Relaxed structures: amorphous Sn11In7S76Te6

A learned potential made each cell by melting and quenching, and DFT then relaxed it at 0 K.

A cell of the glass, with its volume free (In6S74Sn11Te6), relaxed in r2SCAN+rVV10:
97
Lattice="13.7293 0 0 0 13.7293 0 0 0 13.7293" pbc="T T T"
S 7.774 6.706 0.802
S 6.022 7.747 0.91
Te 5.862 2.973 0.992
S 8.938 10.443 1.089
S 11.029 6.235 1.151
S 2.66 8.825 1.209
S 8.215 0.262 1.343
S 4.188 1.281 1.333
S 12.644 9.349 1.343
S 5.226 11.245 1.533
S 1.889 12.232 1.552
Sn 0.431 7.349 1.708
S 11.958 13.184 1.697
In 10.276 8.484 1.947
S 1.675 4.278 2.105
In 5.887 13.497 2.287
In 6.895 9.509 2.515
In 13.384 11.418 2.633
S 8.616 3.964 2.735
S 12.346 5.973 2.707
In 9.831 12.351 2.671
S 2.293 6.087 2.865
Sn 3.276 10.592 3.067
Sn 11.363 2.634 3.161
S 1.475 2.877 3.517
S 4.894 4.748 3.936
S 8.684 8.187 3.925
S 10 4.536 4.139
Sn 6.793 3.24 4.221
S 4.859 8.98 4.245
S 1.091 9.994 4.283
S 11.226 10.86 4.328
S 7.69 11.664 4.333
S 10.068 0.676 4.618
S 6.091 0.896 4.556
S 0.361 13.436 4.725
S 13.513 3.288 4.753
S 3.733 12.375 4.795
Sn 9.192 10.029 5.628
S 4.407 5.366 5.853
S 11.752 7.642 6.02
In 11.721 12.847 5.974
Sn 8.049 13.641 5.98
Sn 4.977 10.579 6.176
Sn 1.597 11.644 6.206
Sn 0.831 1.543 6.343
S 2.5 4.858 6.308
S 8.039 3.448 6.363
S 11.455 5.677 6.581
S 6.835 7.392 6.791
S 2.588 3.012 7.221
S 7.089 9.392 7.152
S 10.557 8.731 7.26
S 9.553 12.077 7.279
S 3.016 10.004 7.444
S 7.384 1.858 7.454
S 13.163 11.311 7.497
S 5.878 12.646 7.504
S 12.487 1.126 7.648
S 13.184 5.205 7.592
S 2.19 13.574 7.81
Te 7.595 6.367 8.818
Te 9.986 2.347 9.076
S 6.996 12.051 9.092
Sn 0.097 13.208 9.151
S 4.273 5.158 9.497
S 12.898 5.601 9.568
S 1.835 8.046 9.747
Te 13.049 8.051 9.81
S 5.614 6.548 10.182
S 10.859 12.825 10.308
S 12.098 2.817 10.36
S 4.742 3.375 10.399
S 8.538 3.651 10.442
S 11.022 10.775 10.382
S 0.94 11.283 10.543
S 10.56 7.345 10.554
S 1.235 1.083 10.757
S 5.673 11.91 10.762
S 6.899 1.123 11.627
S 2.622 8.098 11.598
S 11.638 3.937 11.984
S 9.649 8.331 12.012
Te 12.945 10.476 11.993
S 7.023 11.111 12.028
S 3.582 3.258 12.086
S 8.122 2.694 12.195
S 10.684 13.442 12.251
S 2.137 6.327 12.522
S 0.653 0.567 12.633
S 8.473 6.619 12.647
Sn 8.261 13.154 12.74
S 0.206 6.459 13.123
Te 2.119 10.63 13.412
S 4.364 4.46 13.54
S 11.872 2.658 13.573
S 0.167 2.283 13.653

A cell of the glass, with its volume free (In8S77Sn11Te6), relaxed in r2SCAN+rVV10:
102
Lattice="13.9193 0 0 0 13.9193 0 0 0 13.9193" pbc="T T T"
Te 13.16 7.565 0.126
S 12.722 2.256 0.329
S 4.865 4.271 0.278
S 8.498 2.11 0.624
S 2.669 1.646 0.809
S 3.027 5.1 0.785
S 7.768 5.923 0.849
S 1.305 8.593 0.766
S 11.574 5.061 1.533
S 7.514 7.971 1.473
Te 6.496 1.013 1.604
S 13.366 5.934 1.956
S 10.754 10.378 1.983
S 6.567 11.188 1.981
S 3.389 12.513 1.998
S 9.854 1.85 2.075
S 0.894 10.015 2.182
S 1.469 13.014 2.311
S 1.606 1.189 2.453
Te 8.187 12.853 2.541
S 10.582 8.447 2.727
S 11.988 11.581 3.1
S 8.58 8.193 3.175
S 6.422 2.726 3.438
S 9.412 3.362 3.405
S 4.378 2.85 3.674
Te 4.507 5.896 3.87
S 4.654 8.307 4.096
S 1.325 9.326 4.076
S 10.882 12.712 4.361
S 12.535 2.166 4.599
S 6.804 5.507 4.792
S 11.366 5.889 4.803
S 13.495 9.409 5.193
S 5.391 13.102 5.254
S 0.36 13.375 5.334
Te 6.87 11.216 5.49
S 4.072 2.216 5.597
S 8.852 0.643 5.664
Sn 10.356 2.639 5.651
S 7.347 7.081 5.931
S 13.782 1.327 5.977
S 4.48 8.432 6.131
S 10.113 5.041 6.175
S 10.871 11.59 6.177
In 6.431 1.382 6.258
In 12.846 7.21 6.446
S 2.605 7.784 6.626
S 2.406 11.184 6.969
Sn 13.656 11.561 7.004
Sn 2.822 5.249 7.121
S 0.136 5.05 7.219
S 10.634 8.034 7.416
S 7.568 3.225 7.647
In 4.409 12.457 7.722
In 10.066 13.455 7.699
S 6.382 10.881 7.807
S 7.463 6.636 7.958
S 4.684 1.02 8.279
S 11.048 1.836 8.289
S 10.679 9.733 8.492
S 5.675 6.323 8.764
S 0.142 8.156 8.813
In 2.344 9.474 8.773
S 0.613 0.066 8.872
Sn 5.494 3.691 9.016
Sn 1.842 2.372 9.087
S 7.991 13.786 9.203
S 10.347 5.735 9.648
In 13.889 5.596 9.702
Sn 8.901 2.237 9.752
Sn 12.806 10.146 9.757
S 11.322 12.433 9.818
S 2.545 5.374 9.91
S 4.281 8.646 10.084
S 4.121 12.228 10.381
In 12.451 0.77 10.53
S 7.81 10.677 10.498
In 5.402 0.459 10.736
S 13.76 3.059 10.725
S 9.064 4.565 10.682
S 1.206 10.726 10.738
Sn 1.823 13.135 10.837
S 11.843 6.351 10.919
S 6.604 2.645 11.095
S 2.985 1.546 11.301
Sn 9.17 12.731 11.266
Te 3.141 7.13 11.522
S 10.172 1.168 11.726
S 7.597 9.463 12.118
S 12.554 9.947 12.236
S 0.08 13.797 12.463
S 10.545 9.834 12.564
S 6.899 13.362 12.701
Sn 0.968 2.341 13.018
S 1.756 4.819 13.152
S 10.062 11.678 13.314
S 6.283 5.622 13.444
S 4.016 10.496 13.398
Sn 6.384 11.076 13.45
S 11.786 3.982 13.711
S 3.52 12.446 13.837

A cell of the glass, with its volume free (In6S75Sn11Te6), relaxed in r2SCAN+rVV10:
98
Lattice="13.6847 0 0 0 13.6847 0 0 0 13.6847" pbc="T T T"
Sn 9.353 13.458 0.335
S 13.103 13.659 0.323
S 4.525 9.919 0.55
S 5.609 8.161 0.639
S 2.023 5.884 0.664
S 1.2 7.749 0.842
S 8.355 1.882 0.984
S 10.725 9.344 1.096
S 3.347 13.224 1.073
S 11.558 7.482 1.156
S 13.534 1.755 1.317
S 7.445 8.718 1.337
Te 5.322 0.391 2.166
Te 4.023 2.843 2.226
S 13.332 7.666 2.186
S 9.87 12.18 2.428
S 6.7 5.444 2.474
S 1.961 12.644 2.509
S 1.906 10.643 2.579
S 8.538 4.982 3.148
S 3.856 7.533 3.383
S 7.258 8.96 3.386
S 5.31 4.314 3.581
Te 6.135 11.042 3.83
S 8.42 12.726 3.759
S 12.609 4.816 4.014
S 12.417 11.086 4.13
Te 2.165 6.166 4.413
Te 3.478 9.719 4.374
S 10.427 7.216 4.608
S 9.863 2.061 4.672
S 12.434 13.024 4.714
S 8.77 6.036 4.944
S 7.908 2.399 5.036
S 1.539 2.503 4.969
Te 12.889 2.691 5.124
S 12.027 6.271 5.419
S 13.449 9.974 5.567
S 3.299 12.471 5.556
Sn 10.085 13.34 5.669
S 4.69 1.731 5.887
S 10.104 10.76 6.363
S 5.054 5.83 6.613
S 7.803 3.566 6.663
S 3.069 6.28 6.657
In 1.182 11.748 6.662
S 7.063 8.931 6.836
In 2.491 1.435 7.118
S 5.103 9.248 7.264
Sn 5.209 3.489 7.397
S 6.903 12.698 7.475
Sn 4.616 11.703 7.567
In 11.957 9.458 7.718
Sn 8.256 10.751 7.931
S 0.432 0.036 8.011
S 9.692 0.544 8.019
S 10.79 3.767 7.966
S 0.258 7.835 8.207
S 12.732 4.337 8.252
S 11.237 1.724 8.399
S 2.392 10.552 8.521
S 2.867 3.464 8.653
S 10.25 7.917 8.822
S 3.92 0.03 8.946
S 6.325 2.782 9.431
In 12.207 6.413 9.518
S 6.82 6.976 9.707
S 3.594 7.117 9.673
S 12.394 10.857 9.795
In 1.824 12.751 9.938
S 9.025 11.135 10.18
S 5.486 10.932 10.307
S 5.148 5.993 10.378
In 0.591 9.189 10.354
Sn 4.173 2.286 10.503
S 0.23 2.132 10.939
Sn 10.717 9.235 11.112
S 8.863 0.616 11.16
S 10.763 4.136 11.161
S 7.336 8.308 11.202
S 8.767 4.34 11.283
S 2.82 7.985 11.371
Sn 7.091 12.598 11.371
S 1.949 1.174 11.575
S 12.677 7.634 11.663
Sn 3.839 10.204 11.916
S 1.599 11.208 11.972
S 5.451 0.669 12.138
S 8.997 7.713 12.187
Sn 7.576 2.346 12.381
S 4.204 3.682 12.612
S 1.34 5.046 12.606
S 11.482 0.245 12.817
S 6.102 4.306 12.796
Sn 13.429 3.255 13.07
S 11.281 4.355 13.186
S 11.447 10.473 13.246
S 7.665 11.749 13.545

A cell of the glass, with its volume free (In8S77Sn11Te6), relaxed in r2SCAN+rVV10:
102
Lattice="14.0621 0 0 0 14.0621 0 0 0 14.0621" pbc="T T T"
In 7.85 3.179 0.03
Sn 1.191 4.788 0.123
S 7.958 11.451 0.335
S 1.988 0.566 0.361
S 1.003 7.168 0.491
Sn 9.855 6.44 0.683
S 10.621 0.617 0.793
S 9.654 10.36 0.849
In 6.005 9.113 0.947
S 9.967 4.008 1.042
S 13.355 3.515 1.175
S 3.139 4.341 1.315
In 3.983 1.968 1.391
S 3.683 10.153 1.628
S 11.591 7.917 1.731
S 6.105 3.661 1.792
S 5.261 13.875 1.86
S 5.222 6.922 2.046
In 0.475 1.496 2.176
In 2.83 7.728 2.225
S 10.915 11.279 2.161
S 0.126 10.251 2.61
Te 7.398 0.296 2.693
S 11.207 1.015 2.708
Sn 13.552 6.59 3.029
S 8.728 6.559 3.133
S 6.969 10.01 3.123
S 12.897 13.963 3.053
S 1.36 11.956 3.152
S 2.377 1.79 3.775
S 0.916 8.786 3.752
Sn 4.611 10.643 3.92
Sn 10.39 8.209 3.994
S 10.355 10.706 4.036
Sn 6.743 3.36 4.132
Sn 6.566 7.64 4.126
Sn 11.476 4.546 4.243
S 2.185 5.953 4.3
S 8.925 2.54 4.835
S 2.308 11.497 4.809
S 7.218 13.114 4.874
Sn 1.572 3.703 5.057
S 5.29 12.757 5.104
S 12.043 7.017 5.299
S 5.063 2.094 5.433
S 6.146 5.468 5.35
S 4.687 8.64 5.453
S 13.334 3.328 5.556
S 8.482 8.305 5.903
S 9.85 3.893 6.055
S 13.373 12.104 6.082
S 8.207 10.292 6.179
In 3.727 6.2 6.358
S 10.52 13.941 6.355
S 12.85 10.286 6.948
S 12.469 13.676 6.974
S 6.185 1.782 7.103
S 2.754 3.908 7.142
S 1.943 7.565 7.802
S 7.456 12.452 8.217
S 6.961 6.479 8.345
S 7.887 10.481 8.273
Te 0.565 5.723 8.355
Te 9.393 13.897 8.525
S 5.9 3.185 8.626
S 7.57 4.266 8.649
S 4.988 6.582 8.638
S 10.496 5.568 8.932
S 13.136 10.339 8.931
Te 0.478 1.962 8.961
S 11.536 7.297 9.187
Te 1.453 10.216 9.661
S 7.763 7.483 9.93
S 2.459 1.117 9.98
S 13.299 6.811 10.112
S 13.068 0.485 10.223
S 5.868 0.244 10.668
S 10.505 10.489 10.668
S 7.83 1.144 11.117
S 10.852 2.743 11.209
S 3.052 7.19 11.191
S 1.111 12.052 11.224
Sn 9.929 4.921 11.271
S 8.562 10.394 11.338
S 1.004 4.102 11.906
S 7.574 4.539 11.99
In 6.479 6.885 12.048
S 11.706 9.711 12.119
S 13.564 0.75 12.2
Sn 1.915 1.847 12.258
S 4.173 5.927 12.294
Te 3.19 9.333 12.303
S 4.971 0.28 12.414
S 5.581 9.438 12.477
S 8.265 12.081 12.458
S 11.185 6.42 12.652
S 4.448 2.29 12.786
S 0.421 11.212 12.98
S 8.091 0.893 13.084
S 12.464 11.397 13.089
In 11.754 2.4 13.471
S 8.027 7.82 13.846

A cell of the glass, with its volume free (In6S75Sn11Te6), relaxed in r2SCAN+rVV10:
98
Lattice="13.7051 0 0 0 13.7051 0 0 0 13.7051" pbc="T T T"
S 7.828 11.804 0.046
S 13.237 9.499 0.089
S 3.43 8.204 0.199
S 2.411 11.37 0.311
S 0.191 4.867 0.376
Te 10.984 8.25 0.47
S 3.708 12.83 0.877
S 8.76 13.358 0.989
S 8.461 7.578 1.242
S 5.167 8.032 1.291
S 2.56 2.199 1.748
S 5.86 4.144 1.67
S 8.701 3.14 1.919
S 11.384 11.631 2.211
S 11.1 9.679 2.6
S 9.616 12.607 2.686
S 11.862 6.208 2.846
S 2.742 3.793 2.945
Sn 0.382 4.841 2.891
S 1.695 7.066 2.949
S 4.172 12.296 2.869
In 10.584 4.034 3.109
S 8.264 6.801 3.092
S 12.745 2.66 3.151
S 4.898 8.619 3.225
S 6.183 12.248 3.214
Sn 5.337 0.785 4.114
S 0.654 8.332 4.125
Sn 4.064 6.401 4.197
S 1.042 12.372 4.339
S 7.94 8.398 4.362
S 1.675 0.644 4.493
S 2.448 11.088 5.061
Sn 12.453 7.017 5.298
S 0.388 4.974 5.526
S 10.888 0.981 5.584
S 10.375 4.358 5.57
Sn 12.691 2.86 5.709
S 11.86 10.844 5.7
S 9.45 8.314 5.769
S 7.393 1.985 5.948
S 6.618 5.792 5.948
S 8.507 11.999 6.001
S 0.957 1.369 6.239
S 5.77 9.612 6.341
S 3.152 7.186 6.422
S 4.753 13.23 6.43
S 3.833 3.053 6.594
S 2.151 10.867 7.078
Sn 9.565 2.463 7.193
S 12.846 9.942 7.204
Sn 10.725 12.653 7.174
In 8.777 6.234 7.317
In 6.145 3.79 7.516
Sn 8.015 10.03 7.523
In 7.125 13.649 7.543
In 5.459 7.369 7.749
In 2.881 5.094 7.793
Sn 4.507 10.927 8.064
Sn 3.678 1.043 8.162
S 11.925 3.165 8.233
Te 11.68 5.63 8.437
S 11.399 9.04 8.404
S 12.855 13.313 8.361
S 8.412 4.079 8.712
S 9.34 0.499 8.787
S 7.752 7.978 8.937
S 10.179 10.606 8.936
S 4.955 5.361 9.232
Te 1.778 8.403 9.242
S 6.748 11.551 9.153
S 5.809 1.588 9.279
S 1.107 4.741 9.469
S 1.706 1.52 9.59
S 4.14 8.921 9.607
S 3.31 12.521 9.638
S 13.319 11.982 9.796
S 2.215 3.282 10.402
Te 11.432 6.136 11.161
Sn 6.652 0.049 11.264
S 0.937 7.677 11.359
S 4.199 12.89 11.408
S 9.091 6.177 11.497
S 12.466 12.485 11.594
S 13.581 9.454 11.836
S 12.757 2.278 12.043
S 9.501 2.702 12.139
S 5.882 3.271 12.198
S 9.527 9.309 12.362
S 9.372 11.288 12.408
Te 0.223 0.315 12.752
S 3.482 9.983 12.907
S 10.986 1.698 13.029
S 5.868 1.62 13.312
S 2.77 2.878 13.462
S 2.144 4.807 13.544
S 6.211 4.837 13.64
Te 9.216 4.662 13.655

A cell of the glass, with its volume free (In8S77Sn11Te6), relaxed in r2SCAN+rVV10:
102
Lattice="13.8882 0 0 0 13.8882 0 0 0 13.8882" pbc="T T T"
S 0.498 0.214 0.286
S 11.641 3.251 0.428
S 4.484 13.599 0.446
Te 4.534 10.675 0.633
S 8.445 13.419 0.745
Sn 2.593 1.49 0.827
Te 9.56 5.847 0.785
Te 11.461 9.464 0.786
S 10.464 12.964 0.807
S 8.419 3.756 0.852
S 2.623 7.587 1.092
S 4.554 8.249 1.333
S 7.751 7.316 1.42
S 6.877 10.618 1.722
S 2.672 3.742 1.889
S 13.856 5.817 2.047
S 0.057 0.142 2.316
S 7.424 12.471 2.276
S 9.903 9.73 2.531
S 3.156 11.428 2.603
S 12.328 7.046 2.702
Sn 12.6 2.701 2.79
In 6.917 3.99 2.834
S 5.612 1.872 3.083
S 10.706 5.884 3.125
S 1.906 0.55 3.152
S 10.466 1.409 3.276
Sn 2.171 6.003 3.526
S 5.632 5.989 3.55
S 2.371 9.853 3.561
S 10.871 11 3.954
S 8.471 4.223 4.841
S 3.746 8.981 4.835
S 4.805 5.021 5.179
S 8.217 8.034 5.341
Sn 5.919 1.454 5.398
Sn 9.77 2.19 5.404
S 9.441 11.039 5.36
S 13.679 0.179 5.498
S 0.478 6.922 5.549
S 4.717 12.009 5.539
S 1.925 3.729 5.615
S 12.055 3.867 5.712
S 8.019 0.321 5.79
S 0.301 8.838 6.199
S 11.782 13.613 6.19
S 9.557 9.181 6.321
S 4.163 13.854 6.257
Sn 0.032 2.434 6.434
S 6.472 7.785 6.471
In 6.877 5.157 6.711
S 6.036 11.172 6.848
Sn 2.592 9.492 7.032
Sn 1.732 5.537 7.323
S 5.912 2.797 7.456
S 10.106 2.112 7.829
S 1.719 11.776 7.846
S 9.112 5.799 8
In 11.242 4.424 8.075
S 3.179 7.364 8.138
In 7.771 1.382 8.412
S 4.929 10.407 8.436
Te 11.576 12.552 8.373
S 0.02 1.865 8.735
S 12.016 8.428 8.73
S 13.6 5.545 8.767
S 7.883 12.859 9.01
S 2.974 4.034 9.079
Sn 6.135 8.229 9.13
S 6.04 5.729 9.284
S 13.338 9.813 9.448
S 2.313 12.351 9.678
S 8.216 9.363 9.832
Sn 0.769 3.792 10.19
In 8.419 4.886 10.245
S 11.565 0.131 10.257
S 0.908 8.767 10.449
S 7.805 2.486 10.716
S 10.988 4.14 10.679
In 3.862 5.887 10.728
Te 10.749 7.707 10.665
S 8.603 12.7 10.897
S 0.68 12.357 10.998
S 5.255 0.299 11.225
S 4.769 8.319 11.284
S 11.922 5.777 11.573
Sn 9.844 1.257 11.802
S 1.515 5.785 11.772
S 7.949 9.787 11.822
S 7.054 11.622 11.864
S 4.954 2.261 11.979
S 13.742 2.354 12.005
S 8.448 6.48 12.12
S 2.952 2.309 12.268
S 0.327 8.881 12.398
S 3.947 13.168 12.391
S 5.057 5.073 12.909
Te 1.068 11.137 13.058
In 6.284 7.23 13.159
S 10.866 11.524 13.327
S 13.522 3.649 13.571
In 2.752 5.24 13.849
